Relaxed surfaces of ZnTe (P63mc)

Miller indices refer to the conventional cell with roughly a = 4.3 Å, c = 7.0 Å. A slab's termination, or an adsorbate's site, needn't be the most stable one. Unless it was free, the lattice is the bulk crystal's, which may come from another functional.

A (11-20) slab with H added as an adsorbate (1 H, 8 Te and 8 Zn atoms), relaxed in r2SCAN+rVV10 with the first 8 atoms held:
17
Lattice="7.0635 0 0 0 7.4273 0 0 0 20.6922" pbc="T T F"
Te 6.182 2.373 5.685
Te 2.65 5.055 5.685
Zn 3.78 2.877 6.431
Zn 0.249 4.551 6.431
Zn 6.999 1.293 7.916
Zn 3.467 6.135 7.916
Te 2.6 1.228 8.057
Te 6.132 6.199 8.057
Te 6.115 2.515 10.111
Te 2.603 4.994 10.142
Zn 3.452 2.463 10.243
Zn 7.021 5.015 10.289
Zn 0.271 0.933 11.793
Zn 3.433 6.351 12.317
Te 6.059 6.226 12.382
Te 2.645 1.474 12.493
H 2.447 5.761 13.382

A (11-20) slab with H added as an adsorbate (1 H, 8 Te and 8 Zn atoms, net moment 1 μB), relaxed in r2SCAN+rVV10 with the first 8 atoms held:
17
Lattice="7.0635 0 0 0 7.4273 0 0 0 20.6922" pbc="T T F"
Te 6.182 2.373 5.685
Te 2.65 5.055 5.685
Zn 3.78 2.877 6.431
Zn 0.249 4.551 6.431
Zn 6.999 1.293 7.916
Zn 3.467 6.135 7.916
Te 2.6 1.228 8.057
Te 6.132 6.199 8.057
Te 6.057 2.439 10.106
Zn 0.017 4.893 10.161
Te 2.67 5.008 10.18
Zn 3.392 2.442 10.288
H 6.595 5.486 11.61
Zn 3.606 6.691 11.949
Zn 0.024 0.963 11.955
Te 2.464 1.48 12.536
Te 5.821 6.55 13.233

A (11-20) slab with H added as an adsorbate (1 H, 8 Te and 8 Zn atoms), relaxed in r2SCAN+rVV10 with the first 8 atoms held:
17
Lattice="7.0635 0 0 0 7.4273 0 0 0 20.6922" pbc="T T F"
Te 6.182 2.373 5.685
Te 2.65 5.055 5.685
Zn 3.78 2.877 6.431
Zn 0.249 4.551 6.431
Zn 6.999 1.293 7.916
Zn 3.467 6.135 7.916
Te 2.6 1.228 8.057
Te 6.132 6.199 8.057
Te 6.13 2.457 10.147
Te 2.629 4.95 10.128
Zn 7.047 4.96 10.198
Zn 3.463 2.429 10.283
Zn 3.825 6.85 11.475
Zn 0.351 0.946 11.798
Te 6.369 6.119 12.471
Te 2.704 1.475 12.598
H 0.814 5.574 13.188

A (11-20) slab with H added as an adsorbate (1 H, 8 Te and 8 Zn atoms, net moment 1 μB), relaxed in r2SCAN+rVV10 with the first 8 atoms held:
17
Lattice="7.0635 0 0 0 7.4273 0 0 0 20.6922" pbc="T T F"
Te 6.182 2.373 5.685
Te 2.65 5.055 5.685
Zn 3.78 2.877 6.431
Zn 0.249 4.551 6.431
Zn 6.999 1.293 7.916
Zn 3.467 6.135 7.916
Te 2.6 1.228 8.057
Te 6.132 6.199 8.057
Te 6.123 2.467 10.139
Te 2.609 4.941 10.109
Zn 7.024 4.977 10.235
Zn 3.454 2.425 10.277
Zn 0.305 0.892 11.771
Zn 3.716 6.626 11.785
Te 6.36 6.07 12.542
Te 2.674 1.436 12.555
H 1.022 5.689 13.095

A (10-14) slab (28 Te and 28 Zn atoms), relaxed in r2SCAN+rVV10 with the first 20 atoms held:
56
Lattice="8.5903 0 0 0 16.4725 0 0 0 25.4333" pbc="T T F"
Te 2.148 13.539 11.109
Te 6.443 13.539 11.109
Zn 0 15.044 11.386
Zn 4.295 15.044 11.386
Zn 2.148 5.688 11.919
Zn 6.443 5.688 11.919
Te 2.148 3.063 12.173
Te 6.443 3.063 12.173
Te 0 10.18 12.705
Te 4.295 10.18 12.705
Zn 2.148 11.684 12.983
Zn 6.443 11.684 12.983
Zn 0 2.328 13.515
Zn 4.295 2.328 13.515
Te 0 16.176 13.77
Te 4.295 16.176 13.77
Te 2.148 6.82 14.302
Te 6.443 6.82 14.302
Zn 0 8.324 14.579
Zn 4.295 8.324 14.579
Te 8.585 12.82 7.171
Te 4.291 13.342 7.367
Te 2.141 3.792 7.7
Te 6.441 3.79 7.711
Zn 8.575 15.026 8.146
Zn 2.3 12.261 8.496
Zn 6.281 12.265 8.502
Zn 4.289 4.811 8.694
Zn 8.587 4.787 8.73
Te 2.155 9.653 8.813
Te 6.431 9.654 8.816
Te 4.302 0.222 9.334
Zn 2.346 1.845 9.379
Zn 6.238 1.872 9.428
Te 8.586 0.577 9.637
Zn 4.292 9.198 10.14
Zn 8.589 9.236 10.125
Te 0.001 6.474 10.657
Te 4.294 6.46 10.657
Zn 2.144 4.25 14.763
Zn 6.446 4.277 14.779
Zn 2.149 15.545 15.182
Zn 6.441 15.576 15.185
Te 2.149 12.82 15.434
Te 6.441 12.881 15.392
Te 4.294 3.53 16.047
Zn 4.323 11.589 16.025
Zn 8.562 11.577 15.997
Te 0 3.528 16.055
Zn 0.001 1.122 16.982
Zn 4.293 1.125 16.98
Zn 2.148 9.165 17.056
Te 4.576 9.273 17.11
Te 8.31 9.271 17.107
Te 2.148 16.371 17.674
Te 6.441 16.384 17.683
